Relaxed structures from a DFT study of atomic O adsorbed on Ru(0001) precovered with 3.9 C per nm²

They can include metastable forms and reference structures, such as a clean host or a free molecule. Learned potentials proposed many of the starting structures, and made any amorphous part.

A slab (C4ORu64), relaxed in rev-vdW-DF2 with the first 32 atoms held:
69
Lattice="10.8425 0 0 -5.4212 9.3898 0 0 0 20" pbc="T T F"
Ru 0 1.565 6
Ru 2.711 1.565 6
Ru 5.421 1.565 6
Ru 8.132 1.565 6
Ru -1.355 3.912 6
Ru 1.355 3.912 6
Ru 4.066 3.912 6
Ru 6.777 3.912 6
Ru -2.711 6.26 6
Ru 0 6.26 6
Ru 2.711 6.26 6
Ru 5.421 6.26 6
Ru -4.066 8.607 6
Ru -1.355 8.607 6
Ru 1.355 8.607 6
Ru 4.066 8.607 6
Ru 1.355 0.783 8.138
Ru 4.066 0.783 8.138
Ru 6.777 0.783 8.138
Ru 9.487 0.783 8.138
Ru 0 3.13 8.138
Ru 2.711 3.13 8.138
Ru 5.421 3.13 8.138
Ru 8.132 3.13 8.138
Ru -1.355 5.477 8.138
Ru 1.355 5.477 8.138
Ru 4.066 5.477 8.138
Ru 6.777 5.477 8.138
Ru -2.711 7.825 8.138
Ru 0 7.825 8.138
Ru 2.711 7.825 8.138
Ru 5.421 7.825 8.138
Ru 8.132 1.566 10.25
Ru -0.001 6.259 10.25
Ru -0.001 1.562 10.268
Ru 2.716 1.562 10.282
Ru 5.429 1.557 10.269
Ru -1.359 3.915 10.28
Ru 1.357 3.914 10.268
Ru 4.055 3.924 10.266
Ru 6.787 3.914 10.293
Ru -2.707 6.25 10.293
Ru 2.721 6.246 10.299
Ru 5.42 6.261 10.266
Ru -4.082 8.61 10.266
Ru -1.345 8.604 10.269
Ru 1.361 8.604 10.278
Ru 4.083 8.605 10.299
Ru 4.115 0.754 12.324
Ru 0.034 3.11 12.325
Ru 2.733 7.812 12.326
Ru 6.718 0.744 12.396
Ru 9.543 0.754 12.39
Ru 1.348 0.866 12.39
Ru 2.634 3.094 12.39
Ru 5.46 3.071 12.387
Ru 8.135 3.191 12.404
Ru -1.407 5.444 12.404
Ru 1.407 5.443 12.39
Ru 6.837 5.442 12.4
Ru -2.641 7.82 12.387
Ru 0.005 7.895 12.396
Ru 4.051 5.497 12.467
Ru 5.397 7.827 12.467
C 8.134 1.548 13.426
C 0.015 6.266 13.426
C 4.05 3.779 13.453
C -3.958 8.687 13.453
O 5.508 6.21 13.664

A slab (C4ORu64), relaxed in rev-vdW-DF2 with the first 32 atoms held:
69
Lattice="10.8425 0 0 -5.4212 9.3898 0 0 0 20" pbc="T T F"
Ru 0 1.565 6
Ru 2.711 1.565 6
Ru 5.421 1.565 6
Ru 8.132 1.565 6
Ru -1.355 3.912 6
Ru 1.355 3.912 6
Ru 4.066 3.912 6
Ru 6.777 3.912 6
Ru -2.711 6.26 6
Ru 0 6.26 6
Ru 2.711 6.26 6
Ru 5.421 6.26 6
Ru -4.066 8.607 6
Ru -1.355 8.607 6
Ru 1.355 8.607 6
Ru 4.066 8.607 6
Ru 1.355 0.783 8.138
Ru 4.066 0.783 8.138
Ru 6.777 0.783 8.138
Ru 9.487 0.783 8.138
Ru 0 3.13 8.138
Ru 2.711 3.13 8.138
Ru 5.421 3.13 8.138
Ru 8.132 3.13 8.138
Ru -1.355 5.477 8.138
Ru 1.355 5.477 8.138
Ru 4.066 5.477 8.138
Ru 6.777 5.477 8.138
Ru -2.711 7.825 8.138
Ru 0 7.825 8.138
Ru 2.711 7.825 8.138
Ru 5.421 7.825 8.138
Ru 0.002 1.573 10.261
Ru 2.719 1.557 10.261
Ru 5.406 1.559 10.275
Ru 8.141 1.563 10.274
Ru -1.346 3.903 10.269
Ru 1.353 3.908 10.275
Ru 4.077 3.913 10.275
Ru 6.775 3.904 10.277
Ru -2.709 6.25 10.267
Ru 0.005 6.257 10.273
Ru 2.717 6.258 10.258
Ru 5.416 6.263 10.255
Ru -4.064 8.61 10.275
Ru -1.341 8.617 10.276
Ru 1.352 8.617 10.268
Ru 4.077 8.591 10.274
Ru 5.471 3.081 12.328
Ru 1.404 5.502 12.328
Ru 9.472 0.694 12.394
Ru 1.254 0.76 12.393
Ru 6.849 0.813 12.412
Ru 0.034 3.107 12.386
Ru 8.055 3.116 12.397
Ru 2.708 3.223 12.39
Ru 6.815 5.443 12.384
Ru -1.357 5.515 12.389
Ru 3.999 5.452 12.384
Ru 0.071 7.746 12.395
Ru -2.747 7.775 12.381
Ru 2.667 7.875 12.388
Ru 5.444 7.87 12.408
Ru 4.112 0.794 12.495
C 2.616 1.642 13.431
C -1.365 3.905 13.425
C 5.421 6.239 13.424
C -1.319 8.459 13.449
O 2.7 9.384 13.75

A slab (C4ORu64), relaxed in rev-vdW-DF2 with the first 32 atoms held:
69
Lattice="10.8425 0 0 -5.4212 9.3898 0 0 0 20" pbc="T T F"
Ru 0 1.565 6
Ru 2.711 1.565 6
Ru 5.421 1.565 6
Ru 8.132 1.565 6
Ru -1.355 3.912 6
Ru 1.355 3.912 6
Ru 4.066 3.912 6
Ru 6.777 3.912 6
Ru -2.711 6.26 6
Ru 0 6.26 6
Ru 2.711 6.26 6
Ru 5.421 6.26 6
Ru -4.066 8.607 6
Ru -1.355 8.607 6
Ru 1.355 8.607 6
Ru 4.066 8.607 6
Ru 1.355 0.783 8.138
Ru 4.066 0.783 8.138
Ru 6.777 0.783 8.138
Ru 9.487 0.783 8.138
Ru 0 3.13 8.138
Ru 2.711 3.13 8.138
Ru 5.421 3.13 8.138
Ru 8.132 3.13 8.138
Ru -1.355 5.477 8.138
Ru 1.355 5.477 8.138
Ru 4.066 5.477 8.138
Ru 6.777 5.477 8.138
Ru -2.711 7.825 8.138
Ru 0 7.825 8.138
Ru 2.711 7.825 8.138
Ru 5.421 7.825 8.138
Ru 5.426 6.252 10.243
Ru 0.001 1.559 10.273
Ru 2.72 1.561 10.278
Ru 5.436 1.554 10.273
Ru 8.132 1.555 10.27
Ru -1.347 3.923 10.277
Ru 1.356 3.913 10.274
Ru 4.053 3.926 10.272
Ru 6.785 3.907 10.291
Ru -2.72 6.252 10.293
Ru 0.002 6.26 10.251
Ru 2.718 6.251 10.293
Ru -4.078 8.605 10.261
Ru -1.349 8.6 10.254
Ru 1.352 8.619 10.292
Ru 4.083 8.596 10.291
Ru 0.042 3.116 12.322
Ru 2.674 3.16 12.331
Ru 2.72 7.825 12.328
Ru 4.023 0.747 12.387
Ru 9.559 0.747 12.386
Ru 1.357 0.874 12.39
Ru 5.394 3.185 12.376
Ru 8.163 3.21 12.386
Ru -1.413 5.449 12.4
Ru 1.444 5.423 12.39
Ru 4.021 5.437 12.391
Ru 6.818 5.421 12.416
Ru -2.656 7.821 12.391
Ru 0 7.849 12.396
Ru 6.786 0.743 12.487
Ru 5.38 7.806 12.466
C 0.031 6.241 13.426
C -3.998 8.673 13.443
C 5.318 1.609 13.457
C 8.265 1.602 13.454
O 5.399 6.112 13.634

A slab (C4ORu64), relaxed in rev-vdW-DF2 with the first 32 atoms held:
69
Lattice="10.8425 0 0 -5.4212 9.3898 0 0 0 20" pbc="T T F"
Ru 0 1.565 6
Ru 2.711 1.565 6
Ru 5.421 1.565 6
Ru 8.132 1.565 6
Ru -1.355 3.912 6
Ru 1.355 3.912 6
Ru 4.066 3.912 6
Ru 6.777 3.912 6
Ru -2.711 6.26 6
Ru 0 6.26 6
Ru 2.711 6.26 6
Ru 5.421 6.26 6
Ru -4.066 8.607 6
Ru -1.355 8.607 6
Ru 1.355 8.607 6
Ru 4.066 8.607 6
Ru 1.355 0.783 8.138
Ru 4.066 0.783 8.138
Ru 6.777 0.783 8.138
Ru 9.487 0.783 8.138
Ru 0 3.13 8.138
Ru 2.711 3.13 8.138
Ru 5.421 3.13 8.138
Ru 8.132 3.13 8.138
Ru -1.355 5.477 8.138
Ru 1.355 5.477 8.138
Ru 4.066 5.477 8.138
Ru 6.777 5.477 8.138
Ru -2.711 7.825 8.138
Ru 0 7.825 8.138
Ru 2.711 7.825 8.138
Ru 5.421 7.825 8.138
Ru 5.427 1.562 10.249
Ru 5.419 6.26 10.246
Ru 0.001 1.552 10.273
Ru 2.714 1.569 10.273
Ru 8.132 1.57 10.289
Ru -1.354 3.92 10.27
Ru 1.349 3.914 10.271
Ru 4.054 3.916 10.276
Ru 6.785 3.913 10.274
Ru -2.704 6.248 10.309
Ru -0.007 6.258 10.269
Ru 2.723 6.255 10.285
Ru -4.072 8.605 10.269
Ru -1.354 8.612 10.256
Ru 1.351 8.602 10.278
Ru 4.087 8.597 10.296
Ru 9.466 0.738 12.329
Ru 2.678 3.155 12.348
Ru 2.722 7.867 12.334
Ru 6.863 0.731 12.397
Ru 4.035 0.763 12.387
Ru 1.367 0.861 12.389
Ru 0.069 3.064 12.389
Ru 8.084 3.107 12.39
Ru 5.42 3.167 12.381
Ru 1.461 5.439 12.388
Ru 4.021 5.428 12.39
Ru 6.774 5.441 12.383
Ru -2.659 7.827 12.398
Ru -0.001 7.874 12.388
Ru -1.379 5.483 12.491
Ru 5.365 7.809 12.468
C 5.447 1.554 13.419
C -4.011 8.67 13.449
C -1.358 3.767 13.463
C 0.128 6.333 13.452
O 5.387 6.124 13.632

A slab (C4Ru64), relaxed in rev-vdW-DF2 with the first 32 atoms held:
68
Lattice="10.8425 0 0 -5.4212 9.3898 0 0 0 20" pbc="T T F"
Ru 0 1.565 6
Ru 2.711 1.565 6
Ru 5.421 1.565 6
Ru 8.132 1.565 6
Ru -1.355 3.912 6
Ru 1.355 3.912 6
Ru 4.066 3.912 6
Ru 6.777 3.912 6
Ru -2.711 6.26 6
Ru 0 6.26 6
Ru 2.711 6.26 6
Ru 5.421 6.26 6
Ru -4.066 8.607 6
Ru -1.355 8.607 6
Ru 1.355 8.607 6
Ru 4.066 8.607 6
Ru 1.355 0.783 8.138
Ru 4.066 0.783 8.138
Ru 6.777 0.783 8.138
Ru 9.487 0.783 8.138
Ru 0 3.13 8.138
Ru 2.711 3.13 8.138
Ru 5.421 3.13 8.138
Ru 8.132 3.13 8.138
Ru -1.355 5.477 8.138
Ru 1.355 5.477 8.138
Ru 4.066 5.477 8.138
Ru 6.777 5.477 8.138
Ru -2.711 7.825 8.138
Ru 0 7.825 8.138
Ru 2.711 7.825 8.138
Ru 5.421 7.825 8.138
Ru -0.01 1.568 10.272
Ru 2.722 1.563 10.258
Ru 5.41 1.552 10.293
Ru 8.14 1.565 10.275
Ru -1.351 3.908 10.262
Ru 1.359 3.901 10.275
Ru 4.069 3.914 10.275
Ru 6.778 3.908 10.284
Ru -2.71 6.252 10.278
Ru 0.002 6.259 10.276
Ru 2.723 6.261 10.27
Ru 5.423 6.263 10.251
Ru -4.061 8.607 10.282
Ru -1.345 8.607 10.269
Ru 1.351 8.615 10.271
Ru 4.078 8.595 10.276
Ru 9.483 0.725 12.331
Ru 6.815 0.806 12.339
Ru 5.458 3.093 12.332
Ru 1.403 5.492 12.328
Ru 2.682 7.849 12.325
Ru 1.265 0.766 12.395
Ru 0.031 3.105 12.389
Ru 8.044 3.075 12.4
Ru 2.704 3.218 12.4
Ru 3.999 5.446 12.392
Ru 6.811 5.449 12.392
Ru -1.358 5.51 12.391
Ru -2.741 7.779 12.391
Ru 0.104 7.756 12.398
Ru 5.416 7.897 12.415
Ru 4.111 0.798 12.5
C 2.614 1.643 13.449
C -1.374 3.893 13.421
C 5.411 6.254 13.423
C -1.303 8.469 13.445
